Relaxed surfaces of MoB2O6 (C2)

Miller indices refer to the conventional cell with roughly a = 13.6 Å, b = 13.1 Å, c = 4.9 Å, beta = 114.0°. A slab's termination, or an adsorbate's site, needn't be the most stable one. Unless it was free, the lattice is the bulk crystal's, which may come from another functional.

A (11-1) slab (18 B, 9 Mo and 54 O atoms), relaxed in r2SCAN with the first 29 atoms held:
81
Lattice="8.9899 0 0 -1.3273 9.3743 0 0 0 28.3726" pbc="T T F"
O 6.432 4.825 11.567
O 7.301 7.005 12.048
B 7.397 5.644 12.054
O 2.124 0.161 12.241
O -0.481 5.04 12.579
O 6.379 2.278 13.221
B 0.619 5.514 13.234
O 0.922 6.836 13.332
Mo 0.706 8.653 13.679
O 1.49 4.625 13.812
O 3.976 6.74 13.828
O 0.205 2.599 13.871
B 1.386 3.274 13.988
O 2.478 2.521 14.315
O -0.8 8.928 14.395
Mo 7.431 2.686 14.479
O 2.071 9.178 14.833
B 3.639 2.855 14.95
O 7.071 4.247 15.016
O 4.04 4.135 15.15
B 4.456 0.51 15.316
Mo 3.962 5.992 15.341
O 4.469 1.87 15.417
O 4.219 9.168 15.74
O 7.248 1.48 15.894
B 6.782 0.222 16.141
O 2.528 6.405 16.129
O 5.437 6.579 16.325
O 6.306 8.759 16.806
O 2.142 7.209 7.876
O 0.282 3.66 8.223
O 7.456 0.877 8.52
B 8.067 4.054 8.574
O 6.942 4.451 8.837
B 1.424 3.851 9.03
O 1.242 0.852 9.055
O 2.407 2.918 9.098
B 2.408 1.547 9.175
O 3.54 0.833 9.408
O 4.342 5.355 9.416
Mo 1.733 6.864 9.466
O 1.527 5.003 9.718
O 0.171 7.458 9.716
Mo 8.534 0.972 9.811
O 5.227 2.473 9.837
B 4.759 1.207 9.921
O 5.554 0.259 10.522
O 8.42 2.508 10.527
Mo 5.01 4.23 10.499
O 2.868 7.67 10.711
B 4.07 8.308 10.813
O 6.952 9.092 11.148
O 5.124 7.562 11.266
B 6.428 7.876 11.474
O 3.807 4.005 11.655
O 1.671 1.14 16.814
B 6.34 7.4 16.919
O 7.337 6.802 17.636
O 5.819 3.594 17.962
O -0.5 4.354 18.014
Mo 1.385 0.916 18.446
B -0.648 7.293 18.398
O 1.915 8.81 18.389
B 0.49 5.085 18.557
O -0.008 1.895 18.774
Mo 7.206 3.156 18.826
O 0.39 6.46 18.782
O -0.637 8.59 18.833
O 1.637 4.449 18.959
O 6.614 1.293 19.182
O 2.631 1.85 19.461
B 2.785 4.85 19.566
O 3.144 6.179 19.625
Mo 2.53 7.944 19.758
B 5.574 0.951 19.945
B 3.663 2.57 20.015
O 3.624 3.933 20.124
O 4.008 8.966 20.198
O 7.07 3.85 20.348
O 4.734 1.891 20.494
O 1.437 8.123 21.015

A (001) slab (18 B, 9 Mo and 54 O atoms), relaxed in r2SCAN with the first 27 atoms held:
81
Lattice="9.4678 0 0 -0.6158 9.4477 0 0 0 27.6866" pbc="T T F"
O 7.73 6.044 11.789
O 1.476 9.224 11.773
O 7.758 2.979 12.297
B 8.939 2.552 12.832
O 0.953 6.374 12.86
O 0.419 3.514 13.04
O 2.534 4.577 13.035
B 2.219 5.905 13.02
O 4.679 0.181 13.067
Mo 2.831 0.436 13.139
O 9.189 1.242 13.132
B 1.78 3.435 13.094
Mo 8.59 6.584 13.139
O 3.221 6.834 13.147
O 6.982 0.409 13.243
O 2.456 2.264 13.212
O 5.443 7.678 13.238
B 5.275 9.031 13.184
B 8.328 0.182 13.259
B 4.545 6.669 13.447
O 8.262 8.396 13.419
O 5.047 5.518 13.982
O 8.108 5.69 14.489
O 1.605 9.104 14.506
O 4.97 2.743 14.847
Mo 4.714 4.326 15.38
O 3.118 4.479 15.914
O 2.6 7.673 7.314
O 9.016 4.394 7.705
O 2.261 4.703 8.342
B 3.446 4.098 8.634
O -0.11 7.063 8.619
O 4.548 4.909 8.681
O 3.593 2.752 8.831
Mo 0.511 5.281 8.756
Mo 3.177 8.13 8.824
B 6.29 7.303 8.893
O 5.002 7.784 8.877
O 7.273 8.241 8.887
B 8.641 8.197 8.89
B 5.881 4.812 8.971
O 6.609 5.978 8.961
O 3.319 0.463 9.11
B 2.744 1.718 9.13
O -0.134 9.339 9.142
O 6.54 3.649 9.262
O 1.461 1.978 9.496
B 0.298 1.197 9.592
O 2.428 7.111 9.973
O 8.654 1.718 10.1
O 0.176 4.723 10.312
O 6.152 0.918 10.484
Mo 6.643 2.518 10.775
O 5.274 3.137 11.573
O 0.071 1.259 16.104
O 5.805 7.564 16.097
O 5.905 4.593 16.787
O 0.697 6.094 16.942
B 0.353 7.444 17.122
O 8.55 7.857 17.077
B 7.081 4.061 17.208
B -0.026 4.936 17.188
O 2.793 1.658 17.258
O 8.122 4.948 17.304
B 4.006 1.066 17.439
Mo 0.933 1.878 17.404
Mo 6.714 8.098 17.408
O 1.361 8.318 17.392
O 5.09 1.895 17.534
O 7.296 2.756 17.527
O 0.857 3.887 17.455
B 2.718 8.102 17.494
O 3.573 9.164 17.538
B 6.432 1.679 17.586
O 3.273 6.86 17.608
O 7.001 0.459 17.736
Mo 2.509 5.203 18.109
O 3.712 4.177 18.676
O 6.26 7.191 18.747
O 0.353 1.208 18.832
O 1.623 5.622 19.482
